Relaxed structures from a DFT study of Si2H6 adsorbed on Si-terminated tetragonal MoSi2(112) precovered with 12.1 O per nm²

They can include metastable forms and reference structures, such as a clean host or a free molecule. Learned potentials proposed many of the starting structures, and made any amorphous part.

A slab (H6Mo24O15Si62), relaxed in rev-vdW-DF2 with the first 48 atoms held:
107
Lattice="12.8556 0 0 -3.222 9.6417 0 0 0 27.5" pbc="T T F"
Si 3.178 3.18 6
Si 9.606 3.18 6
Si -0.039 6.394 6
Si 6.389 6.394 6
Si 3.172 9.608 6
Si 9.6 9.608 6
Si 5.609 2.397 6.673
Si 12.036 2.397 6.673
Si 2.392 5.611 6.673
Si 8.82 5.611 6.673
Si -0.825 8.825 6.673
Si 5.603 8.825 6.673
Mo 1.581 1.583 7.321
Mo 8.009 1.583 7.321
Mo 4.793 4.797 7.321
Mo 11.22 4.797 7.321
Mo 1.576 8.011 7.321
Mo 8.004 8.011 7.321
Si 3.982 0.769 7.968
Si 10.41 0.769 7.968
Si 0.765 3.983 7.968
Si 7.193 3.983 7.968
Si 3.977 7.197 7.968
Si 10.404 7.197 7.968
Si 3.196 3.199 8.641
Si 9.624 3.199 8.641
Si -0.02 6.413 8.641
Si 6.407 6.413 8.641
Si 3.191 9.627 8.641
Si 9.619 9.627 8.641
Mo 5.597 2.385 9.289
Mo 12.024 2.385 9.289
Mo 2.38 5.599 9.289
Mo 8.808 5.599 9.289
Mo -0.836 8.813 9.289
Mo 5.591 8.813 9.289
Si 1.57 1.571 9.937
Si 7.997 1.571 9.937
Si 4.781 4.785 9.937
Si 11.209 4.785 9.937
Si 1.564 7.999 9.937
Si 7.992 7.999 9.937
Si 4 0.787 10.609
Si 10.428 0.787 10.609
Si 0.784 4.001 10.609
Si 7.212 4.001 10.609
Si 3.995 7.215 10.609
Si 10.423 7.215 10.609
Mo 3.197 3.197 11.185
Mo 9.611 3.181 11.217
Mo -0.021 6.421 11.196
Mo 6.39 6.414 11.189
Mo 9.612 9.623 11.22
Mo 3.192 9.621 11.254
Si 5.584 8.802 11.941
Si 5.574 2.438 11.994
Si 12.015 2.379 12.023
Si 2.422 5.563 11.982
Si 8.776 5.612 11.995
Si -0.814 8.805 12.137
Si 1.691 1.677 12.523
Si -1.537 4.862 12.495
Si 4.87 4.909 12.529
Si 8.098 8.042 12.529
Si 1.631 8.094 12.545
Si 8.091 1.625 12.58
Mo 0.823 3.99 13.11
Mo 7.201 4.016 13.113
Mo 10.408 7.17 13.115
Mo 10.427 0.72 13.211
Mo 4.053 0.817 13.201
Mo 3.945 7.25 13.213
Si 6.243 0.611 14.314
Si 5.754 8.716 14.439
Si 2.212 5.826 14.55
Si -2.789 9.065 14.518
Si 10.1 2.703 14.606
O 12.295 0.78 14.653
O 9.108 4.031 14.737
O 0.507 5.549 14.69
O 3.959 2.651 14.846
O 4.051 8.976 14.773
Si -0.012 2.441 14.937
O 5.665 7.061 14.88
Si 5.619 3.202 14.968
Si 2.418 3.368 15.025
Si 6.61 5.619 15.017
Si 9.493 5.742 15.017
Si -0.862 6.542 14.992
Si -0.086 9.232 15.167
O 6.335 1.769 15.533
O 11.397 2.975 15.605
O -1.665 9.534 15.63
O 2.79 4.823 15.765
O 8.033 6.122 15.751
O 0.093 7.705 15.774
O 1.311 2.522 15.986
O 5.771 4.517 16.002
O 10.856 5.813 16.018
H 3.809 0.457 16.592
Si 3.528 0.758 18.098
H 3.66 2.241 18.147
H 0.337 0.705 18.231
H -1.87 8.103 18.308
H 4.704 0.106 18.745
Si -1.766 9.52 18.755
H -1.767 9.569 20.249

A slab (H6Mo24O15Si62), relaxed in rev-vdW-DF2 with the first 48 atoms held:
107
Lattice="12.8556 0 0 -3.222 9.6417 0 0 0 27.5" pbc="T T F"
Si 3.178 3.18 6
Si 9.606 3.18 6
Si -0.039 6.394 6
Si 6.389 6.394 6
Si 3.172 9.608 6
Si 9.6 9.608 6
Si 5.609 2.397 6.673
Si 12.036 2.397 6.673
Si 2.392 5.611 6.673
Si 8.82 5.611 6.673
Si -0.825 8.825 6.673
Si 5.603 8.825 6.673
Mo 1.581 1.583 7.321
Mo 8.009 1.583 7.321
Mo 4.793 4.797 7.321
Mo 11.22 4.797 7.321
Mo 1.576 8.011 7.321
Mo 8.004 8.011 7.321
Si 3.982 0.769 7.968
Si 10.41 0.769 7.968
Si 0.765 3.983 7.968
Si 7.193 3.983 7.968
Si 3.977 7.197 7.968
Si 10.404 7.197 7.968
Si 3.196 3.199 8.641
Si 9.624 3.199 8.641
Si -0.02 6.413 8.641
Si 6.407 6.413 8.641
Si 3.191 9.627 8.641
Si 9.619 9.627 8.641
Mo 5.597 2.385 9.289
Mo 12.024 2.385 9.289
Mo 2.38 5.599 9.289
Mo 8.808 5.599 9.289
Mo -0.836 8.813 9.289
Mo 5.591 8.813 9.289
Si 1.57 1.571 9.937
Si 7.997 1.571 9.937
Si 4.781 4.785 9.937
Si 11.209 4.785 9.937
Si 1.564 7.999 9.937
Si 7.992 7.999 9.937
Si 4 0.787 10.609
Si 10.428 0.787 10.609
Si 0.784 4.001 10.609
Si 7.212 4.001 10.609
Si 3.995 7.215 10.609
Si 10.423 7.215 10.609
Mo 3.197 3.199 11.184
Mo 9.61 3.179 11.222
Mo -0.021 6.423 11.196
Mo 6.391 6.413 11.189
Mo 9.612 9.623 11.217
Mo 3.192 9.619 11.251
Si 5.589 8.8 11.938
Si 5.569 2.444 11.986
Si 12.019 2.377 12.024
Si 2.423 5.564 11.983
Si 8.775 5.612 11.998
Si -0.816 8.809 12.136
Si 1.693 1.678 12.522
Si -1.537 4.863 12.495
Si 4.87 4.91 12.531
Si 8.101 8.04 12.531
Si 1.631 8.097 12.549
Si 8.095 1.617 12.589
Mo 0.825 3.99 13.109
Mo 7.2 4.011 13.117
Mo 10.409 7.173 13.119
Mo 10.433 0.716 13.21
Mo 4.058 0.822 13.191
Mo 3.945 7.253 13.211
Si 6.286 0.653 14.26
Si 5.756 8.717 14.438
Si 2.213 5.825 14.547
Si -2.764 9.067 14.544
Si 10.098 2.703 14.597
O 12.31 0.777 14.657
O 9.103 4.029 14.734
O 0.507 5.54 14.688
O 4.052 8.986 14.756
Si -0.013 2.441 14.94
O 3.956 2.649 14.857
O 5.66 7.062 14.884
Si 5.612 3.202 14.977
Si 2.415 3.367 15.035
Si 6.607 5.619 15.017
Si 9.491 5.741 15.017
Si -0.861 6.534 14.991
Si -0.066 9.223 15.156
O 6.333 1.769 15.534
O 11.393 2.976 15.598
O -1.63 9.55 15.64
O 8.031 6.12 15.75
O 2.791 4.827 15.765
O 0.101 7.694 15.767
O 1.3 2.536 15.992
O 5.767 4.52 16.006
O 10.856 5.806 16.015
H 3.95 0.419 16.552
H 2.938 7.397 17.07
H 4.239 9.346 17.798
Si 4.322 0.166 18.039
Si 3.049 8.493 18.073
H 4.483 1.554 18.561
H -0.099 9.148 18.623
H 3.152 7.914 19.445

A slab (H6Mo24O15Si62), relaxed in rev-vdW-DF2 with the first 48 atoms held:
107
Lattice="12.8556 0 0 -3.222 9.6417 0 0 0 27.5" pbc="T T F"
Si 3.178 3.18 6
Si 9.606 3.18 6
Si -0.039 6.394 6
Si 6.389 6.394 6
Si 3.172 9.608 6
Si 9.6 9.608 6
Si 5.609 2.397 6.673
Si 12.036 2.397 6.673
Si 2.392 5.611 6.673
Si 8.82 5.611 6.673
Si -0.825 8.825 6.673
Si 5.603 8.825 6.673
Mo 1.581 1.583 7.321
Mo 8.009 1.583 7.321
Mo 4.793 4.797 7.321
Mo 11.22 4.797 7.321
Mo 1.576 8.011 7.321
Mo 8.004 8.011 7.321
Si 3.982 0.769 7.968
Si 10.41 0.769 7.968
Si 0.765 3.983 7.968
Si 7.193 3.983 7.968
Si 3.977 7.197 7.968
Si 10.404 7.197 7.968
Si 3.196 3.199 8.641
Si 9.624 3.199 8.641
Si -0.02 6.413 8.641
Si 6.407 6.413 8.641
Si 3.191 9.627 8.641
Si 9.619 9.627 8.641
Mo 5.597 2.385 9.289
Mo 12.024 2.385 9.289
Mo 2.38 5.599 9.289
Mo 8.808 5.599 9.289
Mo -0.836 8.813 9.289
Mo 5.591 8.813 9.289
Si 1.57 1.571 9.937
Si 7.997 1.571 9.937
Si 4.781 4.785 9.937
Si 11.209 4.785 9.937
Si 1.564 7.999 9.937
Si 7.992 7.999 9.937
Si 4 0.787 10.609
Si 10.428 0.787 10.609
Si 0.784 4.001 10.609
Si 7.212 4.001 10.609
Si 3.995 7.215 10.609
Si 10.423 7.215 10.609
Mo 3.198 3.195 11.186
Mo 9.612 3.186 11.221
Mo -0.023 6.423 11.195
Mo 6.392 6.414 11.187
Mo 3.189 9.622 11.248
Mo 9.617 9.622 11.225
Si 5.581 2.439 11.989
Si 12.017 2.374 12.026
Si 2.42 5.561 11.989
Si 8.776 5.617 11.995
Si 5.577 8.8 11.957
Si -0.816 8.804 12.115
Si 1.69 1.676 12.524
Si -1.538 4.864 12.496
Si 4.866 4.91 12.528
Si 8.091 8.045 12.53
Si 1.636 8.084 12.532
Si 8.084 1.629 12.564
Mo 0.821 3.984 13.11
Mo 7.195 4.019 13.112
Mo 10.407 7.181 13.13
Mo 10.41 0.722 13.198
Mo 4.059 0.81 13.193
Mo 3.944 7.247 13.209
Si 6.208 0.599 14.36
Si 5.755 8.745 14.514
Si -2.838 9.076 14.538
Si 10.064 2.718 14.565
Si 2.206 5.815 14.558
O 12.242 0.781 14.685
O 9.065 4.04 14.727
O 0.496 5.527 14.7
O 5.65 7.061 14.842
O 4.041 8.981 14.778
Si -0.048 2.448 14.938
O 3.944 2.646 14.862
Si -0.191 9.111 14.948
Si 5.596 3.205 14.974
Si 6.591 5.622 14.999
Si 9.467 5.747 15.014
Si -0.88 6.503 15.006
Si 2.398 3.355 15.05
O 6.337 1.783 15.54
O 11.352 2.995 15.576
O -1.656 9.576 15.584
O 8.007 6.138 15.747
O 2.778 4.816 15.777
O 0.068 7.696 15.755
O 1.257 2.546 15.997
O 5.754 4.53 15.995
O 10.826 5.793 16.025
H 6.18 9.101 16.432
H 9.426 8.244 17.371
Si 6.366 8.729 17.912
H 5.912 7.316 18.04
H 12.179 0.884 18.105
Si 8.646 9.084 18.325
H 8.674 0.004 18.652
H 8.98 8.694 19.725

A slab (H6Mo24O15Si62), relaxed in rev-vdW-DF2 with the first 48 atoms held:
107
Lattice="12.8556 0 0 -3.222 9.6417 0 0 0 27.5" pbc="T T F"
Si 3.178 3.18 6
Si 9.606 3.18 6
Si -0.039 6.394 6
Si 6.389 6.394 6
Si 3.172 9.608 6
Si 9.6 9.608 6
Si 5.609 2.397 6.673
Si 12.036 2.397 6.673
Si 2.392 5.611 6.673
Si 8.82 5.611 6.673
Si -0.825 8.825 6.673
Si 5.603 8.825 6.673
Mo 1.581 1.583 7.321
Mo 8.009 1.583 7.321
Mo 4.793 4.797 7.321
Mo 11.22 4.797 7.321
Mo 1.576 8.011 7.321
Mo 8.004 8.011 7.321
Si 3.982 0.769 7.968
Si 10.41 0.769 7.968
Si 0.765 3.983 7.968
Si 7.193 3.983 7.968
Si 3.977 7.197 7.968
Si 10.404 7.197 7.968
Si 3.196 3.199 8.641
Si 9.624 3.199 8.641
Si -0.02 6.413 8.641
Si 6.407 6.413 8.641
Si 3.191 9.627 8.641
Si 9.619 9.627 8.641
Mo 5.597 2.385 9.289
Mo 12.024 2.385 9.289
Mo 2.38 5.599 9.289
Mo 8.808 5.599 9.289
Mo -0.836 8.813 9.289
Mo 5.591 8.813 9.289
Si 1.57 1.571 9.937
Si 7.997 1.571 9.937
Si 4.781 4.785 9.937
Si 11.209 4.785 9.937
Si 1.564 7.999 9.937
Si 7.992 7.999 9.937
Si 4 0.787 10.609
Si 10.428 0.787 10.609
Si 0.784 4.001 10.609
Si 7.212 4.001 10.609
Si 3.995 7.215 10.609
Si 10.423 7.215 10.609
Mo 3.199 3.192 11.188
Mo 9.614 3.188 11.214
Mo -0.022 6.422 11.194
Mo 6.391 6.415 11.189
Mo 3.188 9.62 11.243
Mo 9.615 9.623 11.225
Si 5.572 8.809 11.942
Si 5.588 2.425 12.001
Si 12.013 2.379 12.025
Si 2.421 5.556 12
Si 8.779 5.615 11.998
Si -0.817 8.801 12.112
Si 1.686 1.677 12.525
Si -1.539 4.869 12.499
Si 4.868 4.906 12.527
Si 8.09 8.046 12.526
Si 1.637 8.081 12.529
Si 8.086 1.643 12.552
Mo 0.816 3.985 13.108
Mo 7.193 4.021 13.112
Mo 10.407 7.186 13.13
Mo 10.407 0.729 13.21
Mo 4.05 0.799 13.205
Mo 3.949 7.243 13.205
Si 6.142 0.544 14.436
Si 5.741 8.716 14.434
Si -2.877 9.073 14.54
Si 10.067 2.711 14.598
Si 2.235 5.861 14.616
O 12.227 0.795 14.664
O 9.07 4.035 14.726
O 0.528 5.556 14.706
O 3.955 2.625 14.84
O 4.033 8.965 14.781
Si -0.048 2.454 14.942
O 5.644 7.059 14.877
Si -0.256 9.109 14.945
Si 5.609 3.193 14.971
Si 2.405 3.33 15.012
Si 6.591 5.618 15.015
Si 9.468 5.741 15.016
Si -0.881 6.498 15.002
O 6.329 1.763 15.556
O 11.359 2.997 15.596
O -1.714 9.564 15.607
O 8.012 6.129 15.748
O 2.798 4.774 15.76
O 0.017 7.708 15.775
O 1.27 2.535 15.981
O 5.753 4.515 15.998
O 10.832 5.776 16.016
H 2.533 7.234 16.123
Si 2.616 7.356 17.642
H 0.264 5.216 17.804
H 2.055 8.71 17.943
H 4.076 7.352 17.96
Si 1.443 5.585 18.639
H 2.347 4.413 18.8
H 0.968 6.03 19.984
